Relaxed structures from a DFT study of an adlayer of Cp on N/Ti-terminated TiN(100)

They can include metastable forms and reference structures, such as a clean host or a free molecule. Learned potentials proposed many of the starting structures, and made any amorphous part.

A slab (C30H30N48Ti48), relaxed in rev-vdW-DF2 with the first 48 atoms held:
156
Lattice="10.7848 0 0 -4.148 9.9552 0 0 0 25" pbc="T T F"
N 0.01 0 6
Ti 2.084 0.415 6
N 4.158 0.83 6
Ti 6.232 1.244 6
N 8.306 1.659 6
Ti -0.405 2.074 6
N 1.669 2.489 6
Ti 3.743 2.904 6
N 5.817 3.318 6
Ti 7.891 3.733 6
N -0.82 4.148 6
Ti 1.254 4.563 6
N 3.328 4.978 6
Ti 5.402 5.392 6
N 7.476 5.807 6
Ti -1.234 6.222 6
N 0.84 6.637 6
Ti 2.914 7.052 6
N 4.988 7.466 6
Ti 7.062 7.881 6
N -1.649 8.296 6
Ti 0.425 8.711 6
N 2.499 9.126 6
Ti 4.573 9.54 6
Ti 0.01 0 8.115
N 2.084 0.415 8.115
Ti 4.158 0.83 8.115
N 6.232 1.244 8.115
Ti 8.306 1.659 8.115
N -0.405 2.074 8.115
Ti 1.669 2.489 8.115
N 3.743 2.904 8.115
Ti 5.817 3.318 8.115
N 7.891 3.733 8.115
Ti -0.82 4.148 8.115
N 1.254 4.563 8.115
Ti 3.328 4.978 8.115
N 5.402 5.392 8.115
Ti 7.476 5.807 8.115
N -1.234 6.222 8.115
Ti 0.84 6.637 8.115
N 2.914 7.052 8.115
Ti 4.988 7.466 8.115
N 7.062 7.881 8.115
Ti -1.649 8.296 8.115
N 0.425 8.711 8.115
Ti 2.499 9.126 8.115
N 4.573 9.54 8.115
Ti 2.094 0.435 10.226
Ti 6.23 1.254 10.232
Ti -0.407 2.07 10.231
Ti 3.735 2.882 10.23
Ti 7.89 3.733 10.223
N -0.821 4.15 10.246
Ti 1.254 4.566 10.215
Ti 5.413 5.413 10.226
Ti -1.236 6.231 10.232
Ti 2.911 7.048 10.23
Ti 7.054 7.86 10.23
Ti 0.423 8.711 10.223
N 2.498 9.128 10.246
Ti 4.573 9.544 10.215
N 4.161 0.826 10.262
N 8.306 1.659 10.251
N 1.666 2.491 10.259
N 5.815 3.323 10.263
N 3.332 4.973 10.256
N 7.479 5.803 10.262
N 0.84 6.637 10.251
N 4.985 7.469 10.259
N -1.651 8.3 10.263
N -4.135 9.95 10.257
Ti -0.828 4.166 12.238
Ti 2.491 9.143 12.238
N 2.057 0.422 12.299
N 3.763 2.898 12.328
Ti 5.825 3.324 12.297
N 7.91 3.726 12.299
N 1.253 4.572 12.287
Ti 3.32 4.959 12.269
N 5.375 5.399 12.298
N 7.082 7.875 12.327
Ti -1.641 8.301 12.297
N 0.444 8.704 12.299
N 4.571 9.55 12.286
Ti 6.639 9.936 12.272
Ti 4.156 0.827 12.42
N 6.223 1.243 12.355
Ti 8.333 1.654 12.442
N -0.407 2.072 12.356
Ti 1.644 2.489 12.416
Ti 7.474 5.805 12.42
N -1.244 6.221 12.355
Ti 0.867 6.631 12.442
N 2.912 7.05 12.355
Ti 4.963 7.467 12.414
H 3.189 1.485 14.31
H 7.5 2.528 14.324
H 0.612 3.386 14.329
H 6.504 6.462 14.308
H 0.042 7.506 14.324
H 3.928 8.36 14.327
H 5.148 4.157 14.509
H -2.313 9.135 14.508
C 3.674 0.543 14.62
H 2.751 4.907 14.573
C 6.988 5.519 14.62
H 6.054 9.901 14.563
C 8.136 1.69 14.674
C 1.557 2.976 14.703
C 0.673 6.664 14.672
C 4.876 7.961 14.705
H 6.572 0.057 14.817
H -0.901 5.04 14.814
C 6.125 4.38 14.949
C -1.335 9.357 14.948
C 2.617 3.916 15.032
C 5.935 8.908 15.021
C 7.41 0.578 15.279
C -0.059 5.555 15.276
H -1.05 2.969 15.62
H 2.278 7.933 15.62
C 4.56 0.682 15.727
C 9.072 2.113 15.691
C 7.873 5.66 15.728
C 1.612 7.079 15.69
C 1.456 2.089 15.848
H 0.737 1.282 15.948
H 5.247 1.507 15.855
H -2.223 6.484 15.855
C 4.786 7.079 15.852
H 4.072 6.269 15.961
C 6.554 3.858 16.168
C 6.486 8.558 16.241
C -0.904 8.832 16.165
C 3.159 3.56 16.254
C 7.9 0.343 16.55
C 0.43 5.315 16.546
C 7.641 4.632 16.642
C 0.182 9.607 16.64
H 6.147 2.992 16.686
H -1.309 7.965 16.681
C 8.932 1.294 16.805
C 2.424 2.44 16.766
H 3.967 4.073 16.771
C 1.468 6.259 16.802
C 5.76 7.438 16.762
H -3.489 9.076 16.751
H 0.124 4.512 17.214
H 3.449 9.495 17.22
H 8.172 4.473 17.579
H 0.714 9.446 17.576
H 9.519 1.359 17.721
H 2.621 1.939 17.712
H 2.056 6.319 17.718
H 5.965 6.941 17.709

A slab (C30H30N48Ti48), relaxed in rev-vdW-DF2 with the first 48 atoms held:
156
Lattice="10.7848 0 0 -4.148 9.9552 0 0 0 25" pbc="T T F"
N 0.01 0 6
Ti 2.084 0.415 6
N 4.158 0.83 6
Ti 6.232 1.244 6
N 8.306 1.659 6
Ti -0.405 2.074 6
N 1.669 2.489 6
Ti 3.743 2.904 6
N 5.817 3.318 6
Ti 7.891 3.733 6
N -0.82 4.148 6
Ti 1.254 4.563 6
N 3.328 4.978 6
Ti 5.402 5.392 6
N 7.476 5.807 6
Ti -1.234 6.222 6
N 0.84 6.637 6
Ti 2.914 7.052 6
N 4.988 7.466 6
Ti 7.062 7.881 6
N -1.649 8.296 6
Ti 0.425 8.711 6
N 2.499 9.126 6
Ti 4.573 9.54 6
Ti 0.01 0 8.115
N 2.084 0.415 8.115
Ti 4.158 0.83 8.115
N 6.232 1.244 8.115
Ti 8.306 1.659 8.115
N -0.405 2.074 8.115
Ti 1.669 2.489 8.115
N 3.743 2.904 8.115
Ti 5.817 3.318 8.115
N 7.891 3.733 8.115
Ti -0.82 4.148 8.115
N 1.254 4.563 8.115
Ti 3.328 4.978 8.115
N 5.402 5.392 8.115
Ti 7.476 5.807 8.115
N -1.234 6.222 8.115
Ti 0.84 6.637 8.115
N 2.914 7.052 8.115
Ti 4.988 7.466 8.115
N 7.062 7.881 8.115
Ti -1.649 8.296 8.115
N 0.425 8.711 8.115
Ti 2.499 9.126 8.115
N 4.573 9.54 8.115
Ti 2.101 0.443 10.232
Ti 6.223 1.237 10.233
Ti -0.401 2.074 10.231
Ti 3.726 2.875 10.224
N 5.814 3.321 10.249
Ti 7.896 3.74 10.221
N -0.82 4.146 10.247
Ti 1.247 4.56 10.224
Ti 5.419 5.421 10.232
Ti -1.243 6.215 10.233
Ti 2.917 7.051 10.231
Ti 7.045 7.853 10.223
N -1.653 8.299 10.249
Ti 0.43 8.718 10.221
N 2.498 9.124 10.247
Ti 4.566 9.538 10.224
N 4.161 0.826 10.257
N 8.305 1.658 10.257
N 1.666 2.491 10.259
N 3.332 4.973 10.253
N 7.479 5.803 10.257
N 0.839 6.636 10.257
N 4.984 7.469 10.259
N -4.135 9.95 10.254
Ti 5.821 3.331 12.242
Ti -0.835 4.146 12.247
Ti -1.646 8.308 12.242
Ti 2.484 9.123 12.247
N 2.073 0.411 12.349
N 6.224 1.24 12.341
N -0.402 2.062 12.345
N 3.76 2.909 12.313
N 7.891 3.728 12.313
N 1.248 4.577 12.305
Ti 3.322 4.966 12.261
N 5.391 5.389 12.348
N -1.242 6.217 12.341
N 2.916 7.04 12.345
N 7.079 7.887 12.313
N 0.425 8.706 12.313
N 4.566 9.555 12.304
Ti -4.144 9.944 12.262
Ti 4.168 0.822 12.43
Ti 8.317 1.649 12.409
Ti 1.659 2.486 12.396
Ti 7.486 5.8 12.431
Ti 0.85 6.627 12.409
Ti 4.977 7.463 12.397
H 3.456 1.729 14.288
H 7.16 2.16 14.312
H 0.597 3.327 14.327
H 6.771 6.703 14.289
H -0.31 7.133 14.313
H 3.917 8.312 14.329
H 10.193 0.009 14.543
H 2.725 4.981 14.544
C 3.952 0.832 14.7
C 8.13 1.877 14.739
C 1.579 3.016 14.701
C 7.268 5.805 14.699
C 0.661 6.853 14.739
C 4.899 7.998 14.699
H 9.08 3.916 14.758
H 5.492 4.389 14.799
H 1.607 8.894 14.756
H -1.97 9.369 14.802
C 2.564 4.02 15.049
C 5.887 9.001 15.046
C 8.996 2.925 15.212
C 1.525 7.904 15.211
C 6.406 4.774 15.258
C -1.057 9.757 15.261
C 4.911 1.132 15.736
H 5.63 1.945 15.704
C 8.226 6.103 15.735
H -1.839 6.916 15.705
H 7.467 0.016 15.824
C 8.1 0.896 15.799
C 1.535 2.123 15.841
H 0.003 4.992 15.826
C 0.635 5.873 15.799
C 4.856 7.106 15.839
H 0.845 1.295 15.948
H 4.166 6.277 15.947
C 3.142 3.676 16.278
C 6.466 8.657 16.273
C 9.511 2.563 16.46
C 6.894 4.415 16.507
C 2.045 7.542 16.457
C -0.566 9.398 16.51
C 4.695 0.283 16.811
C 8.943 1.321 16.829
C 2.465 2.541 16.785
H 3.954 4.206 16.774
C 8.008 5.254 16.81
C 1.481 6.299 16.827
C 5.788 7.522 16.782
H -3.506 9.185 16.77
H -0.592 3.153 17.067
H 6.511 3.619 17.146
H 2.728 8.133 17.063
H -0.949 8.602 17.149
H 5.273 0.258 17.734
H 2.689 2.044 17.726
H 8.585 5.229 17.734
H 1.679 5.756 17.749
H 6.012 7.025 17.723
H 9.139 0.778 17.752
